Relaxed structures from a DFT study of aniline adsorbed on bare Si0.5Ge0.5(100), with buckled dimers (p(2×2))

They can include metastable forms and reference structures, such as a clean host or a free molecule. Learned potentials proposed many of the starting structures, and made any amorphous part.

A slab (C6Ge28H23NSi28), relaxed in r2SCAN+rVV10 with the first 32 atoms held:
86
Lattice="11.0667 0 0 0 11.0667 0 0 0 31" pbc="T T F"
H 3.598 0.842 5.015
H 9.121 0.841 5.006
H 4.704 1.916 5.021
H 10.257 1.954 5.036
H 0.807 3.582 5.037
H 6.372 3.599 5.017
H 1.93 4.685 5.029
H 7.483 4.721 5.046
H 9.133 6.326 5.044
H 3.584 6.371 5
H 4.724 7.489 5.036
H 10.237 7.505 5.044
H 0.831 9.102 5.049
H 6.342 9.119 5.042
H 1.928 10.234 5.017
H 7.467 10.225 5.018
Ge 2.767 0 5.959
Ge 8.3 0 5.959
Si 0 2.767 5.959
Ge 5.533 2.767 5.959
Ge 2.767 5.533 5.959
Si 8.3 5.533 5.959
Si 0 8.3 5.959
Si 5.533 8.3 5.959
Si 1.383 1.383 7.343
Ge 6.917 1.383 7.343
Si 4.15 4.15 7.343
Ge 9.683 4.15 7.343
Si 1.383 6.917 7.343
Si 6.917 6.917 7.343
Ge 4.15 9.683 7.343
Ge 9.683 9.683 7.343
Si 2.712 2.828 8.671
Si 0.045 5.524 8.703
Ge 5.544 5.519 8.721
Ge 2.769 8.253 8.742
Si 8.243 8.325 8.687
Si 5.54 11.064 8.717
Ge 0 0.034 8.761
Ge 8.347 2.72 8.791
Ge 4.115 1.427 9.981
Ge 9.655 6.926 9.974
Si 1.422 9.695 10.039
Si 1.349 4.138 10.139
Si 6.957 4.153 10.058
Si 9.727 1.376 10.244
Ge 4.173 6.886 10.231
Ge 6.887 9.682 10.175
Si 2.776 0.001 11.328
Ge 5.578 2.773 11.408
Si 8.29 5.556 11.35
Ge 0.011 8.323 11.388
Si 0.045 2.754 11.583
Ge 2.736 5.458 11.638
Si 5.527 8.3 11.631
Ge 8.336 11.05 11.659
Si 1.499 1.313 12.837
Si 7.005 6.872 12.844
Si 4.021 9.738 12.795
Ge 9.588 4.171 12.873
Ge 6.923 1.499 13.005
Ge 1.426 7.042 13.017
Si 9.643 9.502 12.978
Ge 4.069 3.935 13.055
Si 6.185 4.814 13.624
Si 0.651 10.343 13.592
Si 10.365 6.261 13.683
Si 4.934 0.516 13.916
Ge 2.39 8.858 14.445
Ge 3.122 2.138 14.545
Ge 7.869 3.286 14.52
Ge 8.645 7.81 14.462
H 6.006 9.858 15.324
N 5.463 10.68 15.599
H 4.596 10.321 16.01
H 8.077 10.492 16.053
C 6.227 0.398 16.558
C 7.594 0.19 16.655
H 4.515 1.524 17.202
C 5.582 1.367 17.311
C 8.332 0.973 17.534
H 9.401 0.822 17.611
C 6.332 2.142 18.186
C 7.704 1.948 18.298
H 5.839 2.905 18.776
H 8.285 2.563 18.973

A slab (C6Ge28H23NSi28), relaxed in r2SCAN+rVV10 with the first 32 atoms held:
86
Lattice="11.0667 0 0 0 11.0667 0 0 0 31" pbc="T T F"
H 3.598 0.842 5.015
H 9.121 0.841 5.006
H 4.704 1.916 5.021
H 10.257 1.954 5.036
H 0.807 3.582 5.037
H 6.372 3.599 5.017
H 1.93 4.685 5.029
H 7.483 4.721 5.046
H 9.133 6.326 5.044
H 3.584 6.371 5
H 4.724 7.489 5.036
H 10.237 7.505 5.044
H 0.831 9.102 5.049
H 6.342 9.119 5.042
H 1.928 10.234 5.017
H 7.467 10.225 5.018
Ge 2.767 0 5.959
Ge 8.3 0 5.959
Si 0 2.767 5.959
Ge 5.533 2.767 5.959
Ge 2.767 5.533 5.959
Si 8.3 5.533 5.959
Si 0 8.3 5.959
Si 5.533 8.3 5.959
Si 1.383 1.383 7.343
Ge 6.917 1.383 7.343
Si 4.15 4.15 7.343
Ge 9.683 4.15 7.343
Si 1.383 6.917 7.343
Si 6.917 6.917 7.343
Ge 4.15 9.683 7.343
Ge 9.683 9.683 7.343
Si 2.724 2.819 8.67
Si 0.05 5.521 8.704
Ge 5.518 5.533 8.731
Ge 2.772 8.257 8.747
Si 8.246 8.32 8.673
Si 5.54 11.052 8.713
Ge 0.015 0.023 8.771
Ge 8.333 2.741 8.783
Ge 4.107 1.393 9.983
Ge 9.652 6.927 9.958
Si 1.396 4.157 10.135
Si 6.93 4.16 10.056
Si 1.418 9.663 10.074
Si 9.729 1.403 10.208
Ge 6.875 9.652 10.159
Ge 4.15 6.901 10.27
Si 8.232 5.613 11.311
Ge 5.498 2.798 11.387
Ge 0.021 8.264 11.405
Si 2.768 11.058 11.378
Si 0.08 2.764 11.529
Ge 8.357 11.031 11.568
Ge 2.721 5.479 11.715
Si 5.536 8.295 11.673
Ge 9.673 4.293 12.683
Si 1.518 1.38 12.862
Ge 6.869 1.364 12.925
Si 7.033 6.895 12.9
Si 9.703 9.563 12.896
Si 4.007 9.684 12.891
Ge 4.184 4.009 13.066
Ge 1.316 7.009 13.104
Si 0.672 10.405 13.593
Si 4.751 0.66 13.702
Ge 7.823 3.358 13.917
Si 10.274 6.185 14.025
Si 6.104 5.061 14.118
Ge 8.639 7.995 14.397
Ge 3.121 2.264 14.546
Ge 2.323 8.85 14.503
C 8.403 3.392 15.886
N 10.056 5.322 15.912
H 9.264 2.741 16.038
H 10.73 4.573 16.059
C 8.685 4.833 16.097
C 6.268 5.187 16.107
C 7.664 5.688 16.287
H 5.529 5.885 16.5
H 7.83 6.743 16.459
C 7.169 2.968 16.605
H 10.26 6.061 16.581
C 6.133 3.812 16.683
H 7.113 1.953 16.979
H 5.193 3.519 17.136

A slab (C6Ge28H23NSi28), relaxed in r2SCAN+rVV10 with the first 32 atoms held:
86
Lattice="11.0667 0 0 0 11.0667 0 0 0 31" pbc="T T F"
H 3.598 0.842 5.015
H 9.121 0.841 5.006
H 4.704 1.916 5.021
H 10.257 1.954 5.036
H 0.807 3.582 5.037
H 6.372 3.599 5.017
H 1.93 4.685 5.029
H 7.483 4.721 5.046
H 9.133 6.326 5.044
H 3.584 6.371 5
H 4.724 7.489 5.036
H 10.237 7.505 5.044
H 0.831 9.102 5.049
H 6.342 9.119 5.042
H 1.928 10.234 5.017
H 7.467 10.225 5.018
Ge 2.767 0 5.959
Ge 8.3 0 5.959
Si 0 2.767 5.959
Ge 5.533 2.767 5.959
Ge 2.767 5.533 5.959
Si 8.3 5.533 5.959
Si 0 8.3 5.959
Si 5.533 8.3 5.959
Si 1.383 1.383 7.343
Ge 6.917 1.383 7.343
Si 4.15 4.15 7.343
Ge 9.683 4.15 7.343
Si 1.383 6.917 7.343
Si 6.917 6.917 7.343
Ge 4.15 9.683 7.343
Ge 9.683 9.683 7.343
Si 2.712 2.829 8.674
Si 0.041 5.524 8.7
Ge 5.542 5.518 8.724
Ge 2.769 8.254 8.74
Si 8.245 8.322 8.69
Si 5.546 11.06 8.714
Ge 0.006 0.03 8.763
Ge 8.347 2.717 8.788
Ge 4.095 1.393 9.972
Ge 9.646 6.91 9.979
Si 1.402 9.664 10.047
Si 6.945 4.133 10.057
Si 1.357 4.157 10.139
Si 9.733 1.382 10.239
Ge 4.185 6.906 10.23
Ge 6.893 9.688 10.179
Si 8.271 5.536 11.349
Si 2.763 11.044 11.329
Ge 5.519 2.775 11.404
Ge 11.021 8.326 11.393
Si 0.052 2.769 11.567
Ge 2.717 5.522 11.636
Si 5.535 8.316 11.645
Ge 8.351 11.052 11.658
Si 1.515 1.32 12.784
Si 4.041 9.747 12.848
Ge 9.627 4.212 12.858
Si 7.039 6.905 12.853
Ge 6.981 1.53 13.022
Ge 4.079 4.019 13.044
Ge 1.446 7.127 13.027
Si 9.691 9.532 12.974
Si 4.851 0.712 13.627
Si 10.39 6.326 13.642
Si 6.203 4.874 13.659
Si 0.559 10.531 13.878
Ge 3.117 2.2 14.476
Ge 7.909 3.334 14.512
Ge 8.679 7.841 14.47
Ge 2.388 8.921 14.518
H 10.646 1.22 15.316
N 0.051 0.353 15.579
H 0.929 0.635 16.021
H 8.515 0.731 15.977
C 10.272 10.671 16.497
C 8.923 10.983 16.569
H 0.808 9.397 17.149
C 10.821 9.636 17.239
C 8.106 10.243 17.413
H 7.05 10.479 17.472
C 9.991 8.905 18.08
C 8.637 9.206 18.168
H 10.407 8.091 18.661
H 7.995 8.625 18.818

A slab (C6Ge28H23NSi28), relaxed in r2SCAN+rVV10 with the first 32 atoms held:
86
Lattice="11.0667 0 0 0 11.0667 0 0 0 31" pbc="T T F"
H 3.598 0.842 5.015
H 9.121 0.841 5.006
H 4.704 1.916 5.021
H 10.257 1.954 5.036
H 0.807 3.582 5.037
H 6.372 3.599 5.017
H 1.93 4.685 5.029
H 7.483 4.721 5.046
H 9.133 6.326 5.044
H 3.584 6.371 5
H 4.724 7.489 5.036
H 10.237 7.505 5.044
H 0.831 9.102 5.049
H 6.342 9.119 5.042
H 1.928 10.234 5.017
H 7.467 10.225 5.018
Ge 2.767 0 5.959
Ge 8.3 0 5.959
Si 0 2.767 5.959
Ge 5.533 2.767 5.959
Ge 2.767 5.533 5.959
Si 8.3 5.533 5.959
Si 0 8.3 5.959
Si 5.533 8.3 5.959
Si 1.383 1.383 7.343
Ge 6.917 1.383 7.343
Si 4.15 4.15 7.343
Ge 9.683 4.15 7.343
Si 1.383 6.917 7.343
Si 6.917 6.917 7.343
Ge 4.15 9.683 7.343
Ge 9.683 9.683 7.343
Si 2.714 2.821 8.658
Si 0.041 5.516 8.7
Ge 5.552 5.51 8.732
Ge 2.752 8.282 8.736
Si 8.257 8.315 8.683
Si 5.55 11.056 8.718
Ge 11.047 0.047 8.771
Ge 8.35 2.72 8.794
Ge 4.11 1.416 9.963
Ge 9.656 6.909 9.981
Si 1.394 9.704 10.049
Si 1.338 4.11 10.12
Si 6.958 4.127 10.084
Ge 4.179 6.929 10.195
Ge 6.938 9.698 10.171
Si 9.7 1.38 10.28
Si 2.724 0.06 11.313
Ge 5.576 2.716 11.415
Si 8.284 5.55 11.38
Ge 11.014 8.353 11.377
Ge 2.745 5.468 11.533
Si 0.038 2.746 11.609
Si 5.581 8.31 11.593
Ge 8.332 11.046 11.745
Si 4.116 9.824 12.681
Si 1.496 1.332 12.883
Ge 4.136 4.043 12.932
Ge 9.562 4.136 12.919
Ge 1.318 6.908 12.896
Si 7.051 6.933 12.881
Si 9.743 9.539 13.029
Ge 6.847 1.454 13.125
Si 6.212 4.89 13.633
Si 10.28 6.246 13.722
Ge 2.303 8.887 13.874
Si 4.733 0.588 14.018
Si 0.553 10.559 14.084
Ge 3.086 2.389 14.427
Ge 8.664 7.886 14.509
Ge 7.821 3.292 14.556
C 2.857 8.88 15.85
N 4.51 10.802 15.912
H 3.717 8.226 15.997
H 5.183 10.054 16.074
C 3.137 10.316 16.088
C 0.72 10.668 16.079
C 2.114 0.1 16.283
H 11.043 0.292 16.476
H 2.275 1.151 16.48
H 4.708 0.482 16.573
C 1.618 8.443 16.552
C 0.58 9.284 16.636
H 1.56 7.422 16.912
H 10.704 8.986 17.077
